Relaxed structures from a DFT study of these cases:
- TiBr4 adsorbed on amorphous Si3N4 with 4.3 NH2 and 4.3 NH per nm²
- the reaction N-H* + TiBr4 → N-TiBr3* + HBr on amorphous Si3N4 with 4.3 NH2 and 4.3 NH per nm²

They can include metastable forms and reference structures, such as a clean host or a free molecule. Learned potentials proposed many of the starting structures, and made any amorphous part.

A slab (Br4H28N46Si31Ti), relaxed in r2SCAN+rVV10 with the first 39 atoms held:
110
Lattice="10.7284 0 0 0.5929 10.8538 0 0 0 27.5" pbc="T T F"
H 2.188 4.547 6
H 5.754 2.33 6.18
H 10.494 4.26 6.169
H 3.997 7.335 6.398
H 6.981 8.052 6.418
H 3.483 2.948 6.589
H 6.258 10.457 6.727
H 5.228 4.858 6.786
Si 1.007 4.578 6.898
H 1.956 8.568 7.009
H 10.335 1.802 7.178
N 3.734 6.919 7.282
Si 5.192 1.868 7.478
N 3.711 2.662 7.536
N 8.811 6.255 7.483
H 2.967 10.382 7.474
N 5.474 0.144 7.553
H 8.732 0.884 7.606
H 11.187 8.916 7.608
N 0.959 6.191 7.706
Si 7.428 7.49 7.714
N 8.138 0.096 7.828
Si 4.791 5.75 7.882
Si 2.231 7.385 7.867
N 10.335 8.554 8.019
N 1.193 3.546 8.276
Si 10.277 6.88 8.401
N 3.258 10.443 8.433
Si 10.619 2.415 8.501
N 6.178 6.616 8.522
Si 6.696 0.455 8.708
N 6.376 2.136 8.84
Si 2.89 3.427 8.774
Si 9.291 9.658 8.783
Si 8.696 4.95 8.914
N 7.897 8.588 8.904
N 9.094 3.269 8.985
N 3.942 4.813 9.137
N 2.371 7.853 9.543
N 0.54 1.128 9.55
Si 2.26 0.802 9.608
Si 3.476 9.261 9.641
Si 7.501 3.03 9.833
N 9.795 5.971 9.783
N 7.27 4.736 9.88
N 3.072 2.264 10
N 4.978 8.655 10.028
Si 6.647 8.908 10.043
Si 6.428 6.196 10.215
N 7.103 10.529 10.343
N 9.651 10.497 10.317
Si 3.909 5.098 10.826
N 3.403 10.577 10.831
Si 10.531 0.243 10.877
Si 1.951 7.065 11.106
N 7.044 7.579 11.088
N 5.009 6.28 11.228
N 2.28 5.343 11.276
N 7.809 2.467 11.449
Si 10.011 5.759 11.442
Si 8.417 10.341 11.514
Si 3.656 2.449 11.623
N 4.605 3.804 11.621
Si 4.716 7.926 11.625
N 0.993 9.686 11.634
N 10.508 4.122 11.788
N 11.094 7.066 11.767
N 3.04 7.975 12.139
N 4.762 1.276 12.218
N 10.478 1.351 12.232
Si 4.449 10.694 12.213
Si 9.434 2.781 12.264
Si 1.419 4.253 12.38
Si 10.608 8.596 12.424
N 8.928 8.868 12.367
H 5.104 4 12.489
N 8.684 6.005 12.488
Si 6.478 1.8 12.552
N 2.192 2.684 12.567
Si 7.89 7.505 12.573
N 5.303 9.262 12.586
N 7.414 0.414 12.896
Si 2.156 9.3 12.885
Si 1.25 1.378 13.143
H 8.648 5.378 13.283
N 3 10.814 13.363
H 5.44 9.117 13.58
H 7.835 10.705 13.719
N 6.245 2.969 13.765
N 9.13 3.186 13.92
N 0.804 8.855 13.879
N 1.316 4.803 14.012
H 7.056 3.474 14.094
N 7.086 7.505 14.072
H 1.038 5.764 14.165
H 9.909 3.684 14.344
H 8.78 2.471 14.543
H 5.574 2.774 14.5
H 6.675 6.674 14.466
H 2.103 4.576 14.61
H 0.867 8.263 14.693
H 6.967 8.303 14.676
N 0.921 1.311 14.884
H 0.124 0.704 15.079
H 0.81 2.175 15.405
Ti 2.782 0.226 15.546
Br 3.428 8.559 15.554
Br 5.873 10.78 15.641
Br 3.46 2.633 15.831
Br 1.721 0.142 17.68

A slab (Br4H28N46Si31Ti), relaxed in r2SCAN+rVV10 with the first 39 atoms held:
110
Lattice="10.7284 0 0 0.5929 10.8538 0 0 0 27.5" pbc="T T F"
H 2.188 4.547 6
H 5.754 2.33 6.18
H 10.494 4.26 6.169
H 3.997 7.335 6.398
H 6.981 8.052 6.418
H 3.483 2.948 6.589
H 6.258 10.457 6.727
H 5.228 4.858 6.786
Si 1.007 4.578 6.898
H 1.956 8.568 7.009
H 10.335 1.802 7.178
N 3.734 6.919 7.282
Si 5.192 1.868 7.478
N 3.711 2.662 7.536
N 8.811 6.255 7.483
H 2.967 10.382 7.474
N 5.474 0.144 7.553
H 8.732 0.884 7.606
H 11.187 8.916 7.608
N 0.959 6.191 7.706
Si 7.428 7.49 7.714
N 8.138 0.096 7.828
Si 4.791 5.75 7.882
Si 2.231 7.385 7.867
N 10.335 8.554 8.019
N 1.193 3.546 8.276
Si 10.277 6.88 8.401
N 3.258 10.443 8.433
Si 10.619 2.415 8.501
N 6.178 6.616 8.522
Si 6.696 0.455 8.708
N 6.376 2.136 8.84
Si 2.89 3.427 8.774
Si 9.291 9.658 8.783
Si 8.696 4.95 8.914
N 7.897 8.588 8.904
N 9.094 3.269 8.985
N 3.942 4.813 9.137
N 2.371 7.853 9.543
Si 2.255 0.797 9.616
N 0.533 1.131 9.562
Si 3.481 9.265 9.632
Si 7.497 3.029 9.846
N 9.812 5.948 9.785
N 7.271 4.741 9.882
N 3.066 2.265 10.004
N 4.977 8.636 9.987
Si 6.635 8.931 10.032
Si 6.433 6.205 10.217
N 7.111 10.537 10.345
N 9.656 10.497 10.326
Si 3.928 5.096 10.822
N 3.405 10.561 10.814
Si 10.522 0.274 10.914
Si 1.961 7.064 11.085
N 7.025 7.614 11.095
N 5.017 6.286 11.238
N 2.3 5.347 11.279
N 7.79 2.466 11.47
Si 10.012 5.759 11.454
Si 8.427 10.337 11.522
Si 3.635 2.453 11.635
N 4.615 3.796 11.615
Si 4.714 7.947 11.602
N 11.105 7.059 11.742
N 0.942 9.702 11.706
N 10.517 4.161 11.93
N 3.032 7.997 12.091
N 4.729 1.273 12.241
N 10.479 1.378 12.26
Si 9.433 2.776 12.322
Si 4.373 10.708 12.266
Si 1.46 4.284 12.398
N 8.639 6.008 12.434
Si 10.631 8.543 12.434
N 8.967 8.863 12.407
H 5.105 4.005 12.482
Si 6.444 1.78 12.553
N 2.196 2.706 12.595
Si 7.889 7.524 12.552
N 5.258 9.283 12.572
Si 2.186 9.331 12.844
N 7.376 0.389 12.905
Si 1.255 1.374 13.264
H 8.646 5.456 13.28
N 2.942 10.814 13.33
H 5.735 9.114 13.455
H 7.834 10.671 13.728
N 6.17 2.886 13.827
N 0.945 8.569 13.944
N 9.047 3.112 13.963
N 1.646 5.075 14.006
N 7.01 7.679 14.02
H 6.934 3.419 14.212
H 2.655 5.06 14.174
H 6.285 7.001 14.231
H 5.413 2.726 14.472
H 9.488 3.865 14.473
H 8.671 2.398 14.568
H 0.629 9.313 14.574
H 1.291 4.421 14.708
H 7.596 7.781 14.839
N 0.773 1.512 14.883
H 10.731 2.072 15.199
Br 3.789 7.332 15.175
Br 9.741 6.328 15.54
Ti 1.391 6.99 15.545
H 1.411 1.255 15.619
Br 1.125 8.77 17.117
Br 1.87 5.252 17.195

A slab (Br4H28N46Si31Ti), relaxed in r2SCAN+rVV10 with the first 39 atoms held:
110
Lattice="10.7284 0 0 0.5929 10.8538 0 0 0 27.5" pbc="T T F"
H 2.188 4.547 6
H 5.754 2.33 6.18
H 10.494 4.26 6.169
H 3.997 7.335 6.398
H 6.981 8.052 6.418
H 3.483 2.948 6.589
H 6.258 10.457 6.727
H 5.228 4.858 6.786
Si 1.007 4.578 6.898
H 1.956 8.568 7.009
H 10.335 1.802 7.178
N 3.734 6.919 7.282
Si 5.192 1.868 7.478
N 3.711 2.662 7.536
N 8.811 6.255 7.483
H 2.967 10.382 7.474
N 5.474 0.144 7.553
H 8.732 0.884 7.606
H 11.187 8.916 7.608
N 0.959 6.191 7.706
Si 7.428 7.49 7.714
N 8.138 0.096 7.828
Si 4.791 5.75 7.882
Si 2.231 7.385 7.867
N 10.335 8.554 8.019
N 1.193 3.546 8.276
Si 10.277 6.88 8.401
N 3.258 10.443 8.433
Si 10.619 2.415 8.501
N 6.178 6.616 8.522
Si 6.696 0.455 8.708
N 6.376 2.136 8.84
Si 2.89 3.427 8.774
Si 9.291 9.658 8.783
Si 8.696 4.95 8.914
N 7.897 8.588 8.904
N 9.094 3.269 8.985
N 3.942 4.813 9.137
N 2.371 7.853 9.543
Si 2.261 0.794 9.617
N 0.541 1.137 9.555
Si 3.492 9.263 9.63
Si 7.493 3.031 9.843
N 9.806 5.957 9.786
N 7.278 4.745 9.896
N 3.062 2.27 10.011
N 4.982 8.625 10.002
Si 6.64 8.918 10.045
Si 6.427 6.206 10.217
N 7.104 10.532 10.341
N 9.648 10.527 10.311
Si 3.936 5.093 10.822
N 3.432 10.56 10.805
Si 10.53 0.268 10.895
Si 1.969 7.087 11.096
N 7.036 7.593 11.111
N 5.012 6.289 11.236
N 2.318 5.354 11.307
Si 10.029 5.758 11.448
N 7.785 2.463 11.462
Si 8.428 10.337 11.506
Si 3.665 2.456 11.627
N 4.668 3.784 11.577
Si 4.705 7.946 11.625
N 0.972 9.682 11.602
N 10.526 4.121 11.842
N 0.387 7.059 11.75
N 3.031 8.003 12.14
N 4.738 1.267 12.235
N 10.497 1.369 12.257
Si 9.42 2.761 12.288
Si 4.378 10.707 12.265
Si 1.451 4.255 12.355
Si 10.641 8.585 12.421
N 8.97 8.863 12.355
H 5.06 4.044 12.477
N 8.741 6.038 12.533
Si 6.447 1.769 12.555
N 2.244 2.743 12.624
Si 7.921 7.523 12.562
N 5.256 9.279 12.595
Si 2.145 9.382 12.845
N 7.381 0.38 12.888
Si 1.271 1.414 13.242
H 8.555 5.308 13.216
N 2.942 10.852 13.306
H 5.792 9.134 13.446
H 1.526 6.151 13.68
H 7.893 10.689 13.734
N 6.196 2.786 13.896
N 8.982 3.218 13.895
N 0.86 8.822 13.867
N 1.305 5.186 13.953
N 7.072 7.705 14.054
H 6.781 3.564 14.151
H 0.31 5.208 14.18
H 6.375 7.02 14.322
H 8.38 2.569 14.39
H 5.303 2.799 14.363
H 9.802 3.345 14.482
Br 4.258 5.531 14.558
H 0.924 8.274 14.712
N 0.75 1.858 14.81
H 7.67 7.884 14.852
H 10.676 1.356 15.167
H 1.467 1.875 15.526
Ti 2.232 5.117 15.888
Br 10.687 4.783 16.708
Br 3.193 3.285 17.044
Br 2.464 7.184 17.01

A slab (Br4H28N46Si31Ti), relaxed in r2SCAN+rVV10 with the first 39 atoms held:
110
Lattice="10.7284 0 0 0.5929 10.8538 0 0 0 27.5" pbc="T T F"
H 2.188 4.547 6
H 5.754 2.33 6.18
H 10.494 4.26 6.169
H 3.997 7.335 6.398
H 6.981 8.052 6.418
H 3.483 2.948 6.589
H 6.258 10.457 6.727
H 5.228 4.858 6.786
Si 1.007 4.578 6.898
H 1.956 8.568 7.009
H 10.335 1.802 7.178
N 3.734 6.919 7.282
Si 5.192 1.868 7.478
N 3.711 2.662 7.536
N 8.811 6.255 7.483
H 2.967 10.382 7.474
N 5.474 0.144 7.553
H 8.732 0.884 7.606
H 11.187 8.916 7.608
N 0.959 6.191 7.706
Si 7.428 7.49 7.714
N 8.138 0.096 7.828
Si 4.791 5.75 7.882
Si 2.231 7.385 7.867
N 10.335 8.554 8.019
N 1.193 3.546 8.276
Si 10.277 6.88 8.401
N 3.258 10.443 8.433
Si 10.619 2.415 8.501
N 6.178 6.616 8.522
Si 6.696 0.455 8.708
N 6.376 2.136 8.84
Si 2.89 3.427 8.774
Si 9.291 9.658 8.783
Si 8.696 4.95 8.914
N 7.897 8.588 8.904
N 9.094 3.269 8.985
N 3.942 4.813 9.137
N 2.371 7.853 9.543
Si 2.254 0.795 9.617
N 0.532 1.136 9.571
Si 3.48 9.264 9.634
Si 7.496 3.029 9.845
N 9.813 5.946 9.785
N 7.272 4.741 9.883
N 3.071 2.262 9.997
N 4.978 8.638 9.989
Si 6.635 8.93 10.034
Si 6.434 6.207 10.219
N 7.111 10.536 10.344
N 9.655 10.501 10.327
Si 3.934 5.097 10.821
N 3.402 10.561 10.815
Si 10.522 0.271 10.92
Si 1.965 7.064 11.085
N 7.026 7.615 11.099
N 5.018 6.289 11.24
N 2.31 5.349 11.284
N 7.789 2.459 11.466
Si 10.015 5.752 11.455
Si 8.427 10.332 11.522
Si 3.653 2.454 11.619
N 4.639 3.792 11.595
Si 4.714 7.95 11.606
N 11.109 7.052 11.738
N 0.94 9.696 11.7
N 10.527 4.148 11.922
N 3.032 8.004 12.088
N 4.729 1.268 12.237
N 10.482 1.371 12.282
Si 9.422 2.778 12.319
Si 4.365 10.709 12.27
Si 1.466 4.289 12.4
N 8.65 6.003 12.443
Si 10.632 8.534 12.43
N 8.97 8.857 12.404
H 5.116 4.001 12.469
Si 6.441 1.774 12.551
N 2.227 2.719 12.585
Si 7.894 7.515 12.556
N 5.251 9.286 12.58
Si 2.181 9.336 12.842
N 7.374 0.383 12.906
Si 1.269 1.419 13.246
H 8.629 5.407 13.263
N 2.922 10.828 13.331
H 5.738 9.119 13.457
H 7.818 10.659 13.722
N 6.164 2.881 13.822
N 8.964 3.17 13.935
N 0.949 8.56 13.936
N 1.634 5.067 14.013
N 7.012 7.683 14.02
H 6.906 3.46 14.187
H 2.641 5.043 14.194
H 6.278 7.016 14.229
H 8.551 2.419 14.475
H 5.397 2.736 14.46
H 9.709 3.58 14.484
H 0.623 9.276 14.589
H 1.26 4.395 14.69
N 0.804 1.889 14.833
H 7.601 7.769 14.84
Br 3.806 7.282 15.147
H 10.683 1.498 15.212
H 1.531 1.821 15.535
Ti 1.397 6.965 15.542
Br 9.755 6.372 15.553
Br 1.195 8.789 17.094
Br 1.877 5.247 17.204

A slab (Br4H28N46Si31Ti), relaxed in r2SCAN+rVV10 with the first 39 atoms held:
110
Lattice="10.7284 0 0 0.5929 10.8538 0 0 0 27.5" pbc="T T F"
H 2.188 4.547 6
H 5.754 2.33 6.18
H 10.494 4.26 6.169
H 3.997 7.335 6.398
H 6.981 8.052 6.418
H 3.483 2.948 6.589
H 6.258 10.457 6.727
H 5.228 4.858 6.786
Si 1.007 4.578 6.898
H 1.956 8.568 7.009
H 10.335 1.802 7.178
N 3.734 6.919 7.282
Si 5.192 1.868 7.478
N 3.711 2.662 7.536
N 8.811 6.255 7.483
H 2.967 10.382 7.474
N 5.474 0.144 7.553
H 8.732 0.884 7.606
H 11.187 8.916 7.608
N 0.959 6.191 7.706
Si 7.428 7.49 7.714
N 8.138 0.096 7.828
Si 4.791 5.75 7.882
Si 2.231 7.385 7.867
N 10.335 8.554 8.019
N 1.193 3.546 8.276
Si 10.277 6.88 8.401
N 3.258 10.443 8.433
Si 10.619 2.415 8.501
N 6.178 6.616 8.522
Si 6.696 0.455 8.708
N 6.376 2.136 8.84
Si 2.89 3.427 8.774
Si 9.291 9.658 8.783
Si 8.696 4.95 8.914
N 7.897 8.588 8.904
N 9.094 3.269 8.985
N 3.942 4.813 9.137
N 2.371 7.853 9.543
Si 2.255 0.791 9.62
N 0.534 1.137 9.568
Si 3.487 9.26 9.63
Si 7.493 3.033 9.842
N 9.803 5.95 9.786
N 7.273 4.745 9.887
N 3.076 2.254 9.991
N 4.983 8.633 9.998
Si 6.641 8.923 10.04
Si 6.43 6.204 10.22
N 7.103 10.536 10.34
N 9.649 10.51 10.322
Si 3.928 5.091 10.822
N 3.4 10.549 10.822
Si 10.509 0.295 10.914
Si 1.968 7.053 11.076
N 7.023 7.604 11.118
N 5.016 6.281 11.243
N 2.304 5.342 11.276
N 7.776 2.477 11.465
Si 10.026 5.752 11.456
Si 8.415 10.344 11.515
Si 3.645 2.451 11.617
N 4.638 3.786 11.592
Si 4.725 7.943 11.613
N 11.098 7.086 11.683
N 0.935 9.721 11.694
N 10.518 4.135 11.883
N 3.038 7.982 12.105
N 4.723 1.268 12.24
N 10.468 1.378 12.278
Si 9.412 2.788 12.306
Si 4.364 10.709 12.282
Si 1.457 4.281 12.412
Si 10.614 8.564 12.38
N 8.957 8.871 12.377
Si 6.433 1.78 12.548
H 5.097 3.996 12.475
N 8.709 6.035 12.509
N 2.22 2.708 12.57
Si 7.907 7.524 12.576
N 5.239 9.279 12.6
Si 2.186 9.345 12.801
N 7.345 0.381 12.882
Si 1.257 1.43 13.242
H 8.64 5.385 13.285
N 2.906 10.825 13.335
H 5.729 9.114 13.475
N 6.166 2.884 13.826
H 7.987 10.753 13.768
N 8.975 3.178 13.94
N 1.486 5.162 13.9
N 0.955 8.515 13.883
H 1.234 7.522 13.956
N 7.07 7.686 14.069
H 6.925 3.432 14.204
H 2.391 5.536 14.17
H 8.559 2.396 14.439
H 6.498 6.93 14.422
H 5.426 2.697 14.484
H 9.819 3.404 14.459
H 1.083 4.711 14.712
N 0.797 1.936 14.818
H 7.608 8.091 14.826
H 10.787 1.396 15.257
H 1.57 1.979 15.471
Br 9.688 10.21 15.626
Br 3.263 7.85 15.754
Ti 0.99 8.824 15.947
Br 10.65 6.984 16.929
Br 1.802 10.393 17.55

A slab (H28N46Si31), relaxed in r2SCAN+rVV10 with the first 39 atoms held:
105
Lattice="10.7284 0 0 0.5929 10.8538 0 0 0 27.5" pbc="T T F"
H 2.188 4.547 6
H 5.754 2.33 6.18
H 10.494 4.261 6.169
H 3.997 7.335 6.398
H 6.981 8.052 6.417
H 3.483 2.948 6.589
H 6.258 10.457 6.727
H 5.228 4.859 6.786
Si 1.007 4.577 6.898
H 1.956 8.568 7.009
H 10.335 1.802 7.178
N 3.734 6.919 7.282
Si 5.192 1.868 7.478
N 3.711 2.662 7.536
N 8.811 6.255 7.483
H 2.967 10.382 7.474
N 5.474 0.144 7.553
H 8.732 0.884 7.605
H 11.187 8.916 7.608
N 0.959 6.191 7.706
Si 7.428 7.49 7.714
N 8.138 0.096 7.828
Si 4.791 5.75 7.882
Si 2.231 7.385 7.867
N 10.335 8.554 8.019
N 1.193 3.546 8.275
Si 10.277 6.88 8.401
N 3.258 10.443 8.433
Si 10.619 2.415 8.501
N 6.178 6.616 8.522
Si 6.697 0.455 8.707
N 6.376 2.136 8.839
Si 2.889 3.427 8.774
Si 9.291 9.658 8.783
Si 8.696 4.95 8.914
N 7.897 8.588 8.904
N 9.094 3.269 8.985
N 3.942 4.813 9.137
N 2.371 7.853 9.543
Si 2.261 0.794 9.617
N 0.539 1.138 9.562
Si 3.486 9.261 9.628
Si 7.497 3.029 9.837
N 9.802 5.957 9.785
N 7.273 4.739 9.889
N 3.075 2.261 9.997
N 4.979 8.624 10
Si 6.638 8.917 10.039
Si 6.425 6.198 10.216
N 7.101 10.531 10.344
N 9.644 10.52 10.316
Si 3.918 5.097 10.823
N 3.426 10.558 10.808
Si 10.523 0.27 10.898
Si 1.96 7.072 11.098
N 7.037 7.59 11.097
N 5.013 6.282 11.249
N 2.295 5.35 11.277
Si 10.04 5.745 11.448
N 7.788 2.46 11.458
Si 8.423 10.34 11.511
Si 3.648 2.447 11.623
N 4.627 3.791 11.599
Si 4.701 7.943 11.615
N 0.965 9.689 11.617
N 11.103 7.065 11.736
N 10.531 4.113 11.828
N 3.032 7.987 12.149
N 4.739 1.269 12.243
N 10.476 1.357 12.271
Si 9.436 2.778 12.276
Si 4.376 10.704 12.263
Si 1.46 4.265 12.398
Si 10.636 8.576 12.418
N 8.957 8.867 12.375
Si 6.449 1.777 12.538
H 5.095 4.012 12.472
N 8.72 6.019 12.501
Si 7.922 7.508 12.539
N 2.218 2.693 12.582
N 5.262 9.276 12.587
Si 2.14 9.363 12.845
N 7.384 0.393 12.9
Si 1.266 1.394 13.228
H 8.615 5.345 13.25
N 2.944 10.828 13.319
H 5.76 9.114 13.456
H 7.841 10.668 13.716
N 6.196 2.881 13.822
N 9.017 3.212 13.91
N 0.858 8.792 13.875
N 1.482 5.022 13.95
H 1.977 5.899 14.029
N 7.041 7.631 14.036
H 6.95 3.445 14.184
H 6.425 6.858 14.258
H 5.417 2.754 14.447
H 9.847 3.535 14.399
H 8.634 2.444 14.45
H 0.958 8.067 14.571
N 0.786 1.808 14.839
H 1.645 4.43 14.751
H 7.636 7.801 14.837
H 10.697 1.303 15.156
H 1.526 1.639 15.51

A slab (Br3H27N46Si31Ti), relaxed in r2SCAN+rVV10 with the first 39 atoms held:
108
Lattice="10.7284 0 0 0.5929 10.8538 0 0 0 27.5" pbc="T T F"
H 2.188 4.547 6
H 5.754 2.33 6.18
H 10.494 4.261 6.169
H 3.997 7.335 6.398
H 6.981 8.052 6.417
H 3.483 2.948 6.589
H 6.258 10.457 6.727
H 5.228 4.859 6.786
Si 1.007 4.577 6.898
H 1.956 8.568 7.009
H 10.335 1.802 7.178
N 3.734 6.919 7.282
Si 5.192 1.868 7.478
N 3.711 2.662 7.536
N 8.811 6.255 7.483
H 2.967 10.382 7.474
N 5.474 0.144 7.553
H 8.732 0.884 7.605
H 11.187 8.916 7.608
N 0.959 6.191 7.706
Si 7.428 7.49 7.714
N 8.138 0.096 7.828
Si 4.791 5.75 7.882
Si 2.231 7.385 7.867
N 10.335 8.554 8.019
N 1.193 3.546 8.275
Si 10.277 6.88 8.401
N 3.258 10.443 8.433
Si 10.619 2.415 8.501
N 6.178 6.616 8.522
Si 6.697 0.455 8.707
N 6.376 2.136 8.839
Si 2.889 3.427 8.774
Si 9.291 9.658 8.783
Si 8.696 4.95 8.914
N 7.897 8.588 8.904
N 9.094 3.269 8.985
N 3.942 4.813 9.137
N 2.371 7.853 9.543
Si 2.26 0.792 9.618
N 0.537 1.138 9.562
Si 3.488 9.259 9.626
Si 7.495 3.03 9.842
N 9.803 5.962 9.79
N 7.273 4.742 9.887
N 3.08 2.255 9.991
N 4.979 8.624 10.001
Si 6.638 8.916 10.04
Si 6.425 6.199 10.218
N 7.097 10.531 10.342
N 9.64 10.516 10.318
Si 3.918 5.093 10.824
N 3.418 10.551 10.813
Si 10.512 0.284 10.895
Si 1.967 7.051 11.089
N 7.034 7.593 11.104
N 5.01 6.282 11.246
N 2.286 5.337 11.252
N 7.784 2.467 11.462
Si 10.032 5.733 11.454
Si 8.412 10.343 11.513
Si 3.649 2.444 11.62
N 4.626 3.79 11.601
Si 4.707 7.94 11.618
N 0.958 9.684 11.599
N 10.53 4.113 11.841
N 11.112 7.054 11.754
N 3.026 7.984 12.133
N 4.737 1.267 12.24
N 10.467 1.35 12.276
Si 9.428 2.778 12.29
Si 4.381 10.705 12.268
Si 1.475 4.256 12.403
Si 10.621 8.571 12.362
N 8.959 8.865 12.375
H 5.072 4.013 12.487
N 8.707 6.014 12.498
Si 6.445 1.78 12.551
N 2.213 2.678 12.564
Si 7.912 7.506 12.556
N 5.25 9.273 12.594
Si 2.165 9.367 12.79
N 7.361 0.382 12.89
Si 1.26 1.399 13.237
H 8.637 5.371 13.279
N 2.928 10.821 13.314
H 5.77 9.114 13.452
N 6.192 2.879 13.831
H 7.96 10.735 13.767
N 9.014 3.197 13.924
N 1.66 4.967 13.945
N 0.87 8.747 13.876
N 7.044 7.655 14.042
H 1.371 5.923 14.095
H 6.942 3.447 14.194
H 6.444 6.887 14.317
H 9.836 3.526 14.42
H 8.625 2.435 14.47
H 5.417 2.752 14.462
N 0.799 1.818 14.84
H 1.453 4.396 14.753
H 7.615 7.919 14.837
H 10.668 1.402 15.177
H 1.52 1.651 15.531
Ti 11.16 8.76 15.616
Br 9.475 10.416 16.032
Br 10.139 6.677 16.111
Br 2.39 9.163 16.845

A slab (Br4H28N46Si31Ti), relaxed in r2SCAN+rVV10 with the first 39 atoms held:
110
Lattice="10.7284 0 0 0.5929 10.8538 0 0 0 27.5" pbc="T T F"
H 2.188 4.547 6
H 5.754 2.33 6.18
H 10.494 4.261 6.169
H 3.997 7.335 6.398
H 6.981 8.052 6.417
H 3.483 2.948 6.589
H 6.258 10.457 6.727
H 5.228 4.859 6.786
Si 1.007 4.577 6.898
H 1.956 8.568 7.009
H 10.335 1.802 7.178
N 3.734 6.919 7.282
Si 5.192 1.868 7.478
N 3.711 2.662 7.536
N 8.811 6.255 7.483
H 2.967 10.382 7.474
N 5.474 0.144 7.553
H 8.732 0.884 7.605
H 11.187 8.916 7.608
N 0.959 6.191 7.706
Si 7.428 7.49 7.714
N 8.138 0.096 7.828
Si 4.791 5.75 7.882
Si 2.231 7.385 7.867
N 10.335 8.554 8.019
N 1.193 3.546 8.275
Si 10.277 6.88 8.401
N 3.258 10.443 8.433
Si 10.619 2.415 8.501
N 6.178 6.616 8.522
Si 6.697 0.455 8.707
N 6.376 2.136 8.839
Si 2.889 3.427 8.774
Si 9.291 9.658 8.783
Si 8.696 4.95 8.914
N 7.897 8.588 8.904
N 9.094 3.269 8.985
N 3.942 4.813 9.137
N 2.371 7.853 9.543
Si 2.264 0.791 9.615
N 0.544 1.144 9.56
Si 3.492 9.261 9.632
Si 7.493 3.033 9.841
N 9.805 5.963 9.792
N 7.275 4.745 9.888
N 3.082 2.258 9.989
N 4.983 8.624 9.999
Si 6.641 8.921 10.045
Si 6.431 6.209 10.223
N 7.105 10.536 10.343
N 9.646 10.527 10.309
Si 3.939 5.093 10.823
N 3.432 10.56 10.808
Si 10.525 0.268 10.888
Si 1.964 7.078 11.101
N 7.029 7.602 11.116
N 5.014 6.286 11.248
N 2.307 5.344 11.293
N 7.78 2.469 11.462
Si 10.005 5.763 11.458
Si 8.426 10.336 11.512
Si 3.677 2.439 11.602
N 4.646 3.788 11.592
Si 4.716 7.947 11.625
N 0.974 9.674 11.588
N 10.497 4.122 11.85
N 0.387 7.044 11.784
N 3.036 7.995 12.124
N 4.745 1.265 12.236
N 10.483 1.357 12.262
Si 9.404 2.75 12.294
Si 1.437 4.205 12.27
N 8.975 8.861 12.346
Si 4.381 10.706 12.271
Si 10.639 8.583 12.41
N 2.228 2.7 12.545
H 5.118 3.987 12.472
N 8.682 6.017 12.5
Si 6.452 1.763 12.559
Si 7.91 7.529 12.579
N 5.251 9.28 12.598
Si 2.165 9.368 12.817
N 7.374 0.371 12.89
Si 1.266 1.401 13.228
H 8.614 5.386 13.291
N 2.929 10.842 13.304
H 5.772 9.117 13.457
N 6.177 2.881 13.824
H 8.075 10.764 13.787
N 8.989 3.147 13.928
N 0.892 8.771 13.873
N 1.412 4.857 14.003
N 7.078 7.719 14.062
H 6.939 3.425 14.201
H 0.642 5.501 14.23
H 2.244 5.382 14.326
H 6.499 6.98 14.435
H 8.584 2.378 14.455
H 5.463 2.668 14.504
H 9.783 3.468 14.469
H 1.291 4.039 14.622
N 0.838 1.919 14.82
H 7.628 8.135 14.81
H 10.728 1.478 15.189
H 1.569 1.685 15.488
Br 2.924 7.159 15.74
Ti 0.762 8.549 15.682
Br 9.384 9.953 15.907
Br 10.119 6.531 16.051
Br 1.928 10.146 17.07
